Relaxed structures: P4/mbm Hf3Ge2(110) on Fm-3m Cu(110)

1 cell of Hf3Ge2(110) on 4 of Cu(110), with [001] along [001]; the film is strained by +0.7% and −3.1% in the plane and +1.3% along its normal. The learned potential PET-MAD placed the film on the substrate, for up to three pairs of terminations. DFT then relaxed up to 6 Å on each side of the interface, with the rest of the substrate held and the rest of the film rigid, and the same atoms of each slab alone.

The interface (40 Cu, 12 Ge and 18 Hf atoms), relaxed in r2SCAN+rVV10:
70
Lattice="0 3.5694 0 -10.0957 0 0 0 0 40.32" pbc="T T F"
Cu -8.83 1.783 7.114
Cu -6.306 1.783 7.114
Cu -3.782 1.783 7.114
Cu -1.258 1.783 7.114
Cu -10.092 3.568 8.249
Cu -7.568 3.568 8.249
Cu -5.044 3.568 8.249
Cu -2.52 3.568 8.249
Cu -8.829 1.785 9.546
Cu -6.305 1.785 9.546
Cu -3.781 1.785 9.546
Cu -1.257 1.785 9.546
Cu -10.094 0 10.781
Cu -7.57 0 10.781
Cu -5.046 0 10.781
Cu -2.523 0 10.781
Cu -8.834 1.785 12.019
Cu -6.31 1.785 12.019
Cu -3.786 1.785 12.019
Cu -1.262 1.785 12.019
Cu -10.094 0 13.288
Cu -7.571 0 13.28
Cu -5.055 0 13.28
Cu -2.533 0 13.288
Cu -8.843 1.786 14.541
Cu -3.791 1.786 14.541
Cu -1.269 1.785 14.533
Cu -6.317 1.785 14.554
Cu -7.565 0.001 15.761
Cu -5.075 0.001 15.761
Cu -2.537 0.001 15.816
Cu -0.009 0.001 15.816
Cu -1.276 1.789 17.038
Cu -8.908 1.784 17.06
Cu -3.74 1.785 17.06
Cu -6.324 1.783 17.229
Cu -7.779 3.566 18.148
Cu -4.872 3.566 18.149
Cu -10.086 0.011 18.477
Cu -2.566 0.011 18.476
Ge -1.279 1.798 19.449
Hf -6.327 0.028 20.084
Hf -8.799 1.804 20.456
Hf -3.855 1.804 20.456
Hf -1.28 0.017 21.415
Ge -6.328 1.81 21.941
Hf -8.057 0.022 23.134
Hf -4.599 0.022 23.135
Ge -10.044 1.805 23.07
Ge -2.611 1.805 23.071
Ge -6.329 1.806 24.483
Hf -1.279 0.021 24.804
Hf -8.852 1.806 25.648
Hf -3.806 1.803 25.648
Hf -6.33 0.022 26.492
Ge -1.28 1.806 26.837
Hf -9.694 0.021 28.184
Hf -2.964 0.02 28.184
Ge -7.666 1.807 28.187
Ge -4.992 1.809 28.184
Ge -1.28 1.807 29.552
Hf -6.329 0.021 29.914
Hf -8.85 1.805 30.696
Hf -3.811 1.803 30.694
Hf -1.283 0.02 31.638
Ge -6.329 1.802 32.056
Hf -8.163 0.018 33.046
Hf -4.499 0.021 33.042
Ge -10.088 1.804 33.303
Ge -2.571 1.805 33.301

The strained slab of P4/mbm Hf3Ge2(110) alone (12 Ge and 18 Hf atoms), relaxed in r2SCAN+rVV10:
30
Lattice="0 3.5694 0 -10.0957 0 0 0 0 28" pbc="T T F"
Ge -1.284 1.814 6.969
Hf -6.332 0.028 7.443
Hf -8.863 1.812 8.204
Hf -3.799 1.812 8.204
Hf -1.284 0.028 9.081
Ge -6.331 1.813 9.427
Hf -8.032 0.028 10.761
Hf -4.631 0.028 10.762
Ge -10.037 1.813 10.755
Ge -2.626 1.813 10.755
Ge -6.332 1.813 12.1
Hf -1.282 0.028 12.46
Hf -8.855 1.814 13.303
Hf -3.809 1.81 13.304
Hf -6.333 0.029 14.147
Ge -1.283 1.814 14.493
Hf -9.697 0.029 15.84
Hf -2.967 0.027 15.84
Ge -7.669 1.815 15.843
Ge -4.995 1.816 15.84
Ge -1.283 1.814 17.208
Hf -6.333 0.029 17.569
Hf -3.815 1.81 18.349
Hf -8.853 1.812 18.352
Hf -1.287 0.028 19.294
Ge -6.332 1.809 19.712
Hf -8.166 0.026 20.701
Hf -4.502 0.029 20.698
Ge -10.092 1.811 20.959
Ge -2.575 1.813 20.957

The interface (40 Cu, 12 Ge and 18 Hf atoms), relaxed in r2SCAN+rVV10:
70
Lattice="0 3.5694 0 -10.0957 0 0 0 0 40.32" pbc="T T F"
Cu -8.83 1.783 6.755
Cu -6.306 1.783 6.755
Cu -3.782 1.783 6.755
Cu -1.258 1.783 6.755
Cu -10.092 3.568 7.89
Cu -7.568 3.568 7.89
Cu -5.044 3.568 7.89
Cu -2.52 3.568 7.89
Cu -8.829 1.785 9.188
Cu -6.305 1.785 9.188
Cu -3.781 1.785 9.188
Cu -1.257 1.785 9.188
Cu -10.094 0 10.422
Cu -7.57 0 10.422
Cu -5.046 0 10.422
Cu -2.523 0 10.422
Cu -8.834 1.785 11.661
Cu -6.31 1.785 11.661
Cu -3.786 1.785 11.661
Cu -1.262 1.785 11.661
Cu -10.086 0 12.914
Cu -7.574 0 12.945
Cu -5.062 0 12.914
Cu -2.526 0 12.918
Cu -3.802 1.785 14.146
Cu -1.254 1.785 14.147
Cu -8.818 1.785 14.208
Cu -6.333 1.785 14.207
Cu -10.078 0 15.4
Cu -5.079 0 15.399
Cu -2.531 0 15.398
Cu -7.578 0 15.515
Cu -3.801 1.785 16.632
Cu -1.266 1.785 16.632
Cu -8.813 1.785 16.799
Cu -6.35 1.785 16.798
Cu -5.032 0 17.814
Cu -0.039 0 17.815
Cu -2.536 0 17.85
Cu -7.584 0 18.166
Hf -9.287 1.785 19.743
Hf -5.882 1.785 19.743
Ge -3.856 0 19.889
Ge -1.218 0 19.889
Ge -7.585 0.001 20.972
Hf -2.537 1.785 21.497
Hf -10.091 0 22.323
Hf -5.079 0 22.323
Hf -7.586 1.785 23.08
Ge -2.537 0 23.514
Ge -8.922 0.002 24.835
Ge -6.248 0.003 24.832
Hf -4.22 1.783 24.832
Hf -0.855 1.785 24.832
Ge -2.537 0.001 26.18
Hf -7.584 1.785 26.528
Hf -5.06 0 27.371
Hf -0.014 3.566 27.372
Hf -2.538 1.785 28.215
Ge -7.585 3.569 28.562
Ge -3.896 0.002 29.892
Ge -1.179 0.001 29.893
Hf -9.273 1.784 29.904
Hf -5.899 1.783 29.902
Ge -7.583 3.567 31.226
Hf -2.541 1.784 31.534
Hf -5.056 3.565 32.496
Hf -0.013 3.563 32.496
Hf -7.588 1.782 33.181
Ge -2.531 0.006 33.635

The strained slab of P4/mbm Hf3Ge2(110) alone (12 Ge and 18 Hf atoms), relaxed in r2SCAN+rVV10:
30
Lattice="0 3.5694 0 -10.0957 0 0 0 0 28" pbc="T T F"
Ge -3.855 0.002 7
Ge -1.231 0.002 6.999
Hf -9.407 1.787 7.286
Hf -5.774 1.787 7.285
Ge -7.591 0.002 8.268
Hf -2.543 1.786 8.692
Hf -5.058 0.002 9.651
Hf -0.026 0.002 9.652
Hf -7.591 1.787 10.421
Ge -2.542 0.001 10.781
Ge -8.927 0.003 12.16
Ge -6.253 0.005 12.158
Hf -4.225 1.785 12.157
Hf -0.86 1.787 12.157
Ge -2.542 0.003 13.506
Hf -7.588 1.786 13.853
Hf -5.065 0.002 14.697
Hf -0.019 3.568 14.697
Hf -2.543 1.787 15.54
Ge -7.589 0.001 15.888
Ge -3.901 0.003 17.218
Ge -1.184 0.003 17.219
Hf -9.277 1.786 17.229
Hf -5.904 1.785 17.227
Ge -7.587 3.569 18.551
Hf -2.546 1.786 18.859
Hf -5.061 3.567 19.822
Hf -0.018 3.565 19.821
Hf -7.593 1.784 20.506
Ge -2.536 0.008 20.96

The interface (40 Cu, 12 Ge and 18 Hf atoms), relaxed in r2SCAN+rVV10:
70
Lattice="0 3.5694 0 -10.0957 0 0 0 0 40.96" pbc="T T F"
Cu -8.83 1.783 6.788
Cu -6.306 1.783 6.788
Cu -3.782 1.783 6.788
Cu -1.258 1.783 6.788
Cu -10.092 3.568 7.923
Cu -7.568 3.568 7.923
Cu -5.044 3.568 7.923
Cu -2.52 3.568 7.923
Cu -8.829 1.785 9.22
Cu -6.305 1.785 9.22
Cu -3.781 1.785 9.22
Cu -1.257 1.785 9.22
Cu -10.094 0 10.455
Cu -7.57 0 10.455
Cu -5.046 0 10.455
Cu -2.523 0 10.455
Cu -8.834 1.785 11.693
Cu -6.31 1.785 11.693
Cu -3.786 1.785 11.693
Cu -1.262 1.785 11.693
Cu -5.066 0 12.878
Cu -2.506 0 12.944
Cu -10.086 0 13.003
Cu -7.588 0 12.993
Cu -3.778 1.785 14.116
Cu -6.352 1.785 14.216
Cu -1.235 1.785 14.244
Cu -8.842 1.785 14.294
Cu -5.071 0 15.254
Cu -2.475 0 15.418
Cu -10.087 0 15.614
Cu -7.603 0 15.576
Cu -3.69 1.785 16.547
Cu -6.396 1.785 16.814
Cu -1.216 1.785 16.831
Cu -8.922 1.785 16.92
Cu -4.902 0 17.513
Cu -2.445 0 17.899
Cu -7.848 0 18.148
Cu -0.094 0.005 18.531
Hf -3.958 1.784 19.369
Ge -5.983 3.568 19.483
Ge -2.122 3.569 20.354
Hf -7.494 1.783 20.72
Hf -9.85 3.568 21.595
Hf -4.756 3.569 21.797
Hf -2.296 1.784 22.467
Ge -7.342 3.568 22.811
Hf -9.033 1.784 24.186
Hf -5.642 1.784 24.189
Ge -3.583 3.568 24.227
Ge -0.945 3.568 24.17
Ge -7.315 0 25.542
Hf -2.266 1.783 25.889
Hf -9.838 3.569 26.733
Hf -4.792 3.565 26.733
Hf -7.316 1.785 27.577
Ge -2.266 3.569 27.922
Ge -5.986 0.001 29.245
Hf -3.932 1.785 29.24
Ge -8.66 0.001 29.279
Hf -0.579 1.783 29.289
Ge -2.252 3.568 30.634
Hf -7.324 1.784 30.965
Hf -4.805 3.566 31.711
Hf -9.847 3.564 31.876
Hf -2.355 1.783 32.672
Ge -7.336 3.565 33.031
Hf -5.6 1.782 34.065
Ge -3.628 3.566 34.261

The strained slab of P4/mbm Hf3Ge2(110) alone (12 Ge and 18 Hf atoms), relaxed in r2SCAN+rVV10:
30
Lattice="0 3.5694 0 -10.0957 0 0 0 0 28.8" pbc="T T F"
Ge -5.979 3.568 6.813
Hf -4.019 1.783 7.029
Ge -2.237 3.568 8.036
Hf -7.211 1.783 8.482
Hf -9.822 3.568 9.275
Hf -4.788 3.568 9.412
Hf -2.265 1.783 10.128
Ge -7.324 3.568 10.529
Ge -0.938 3.568 11.842
Hf -9.028 1.784 11.862
Hf -5.616 1.783 11.894
Ge -3.581 3.568 11.871
Ge -7.314 0 13.213
Hf -2.265 1.783 13.561
Hf -9.837 3.569 14.404
Hf -4.791 3.565 14.404
Hf -7.315 1.784 15.248
Ge -2.265 3.569 15.593
Ge -5.985 0.001 16.916
Hf -3.931 1.784 16.912
Ge -8.659 0.001 16.951
Hf -0.579 1.782 16.96
Ge -2.252 3.568 18.305
Hf -7.323 1.783 18.636
Hf -4.804 3.565 19.382
Hf -9.846 3.564 19.548
Hf -2.354 1.782 20.344
Ge -7.335 3.565 20.702
Hf -5.599 1.782 21.736
Ge -3.627 3.566 21.932
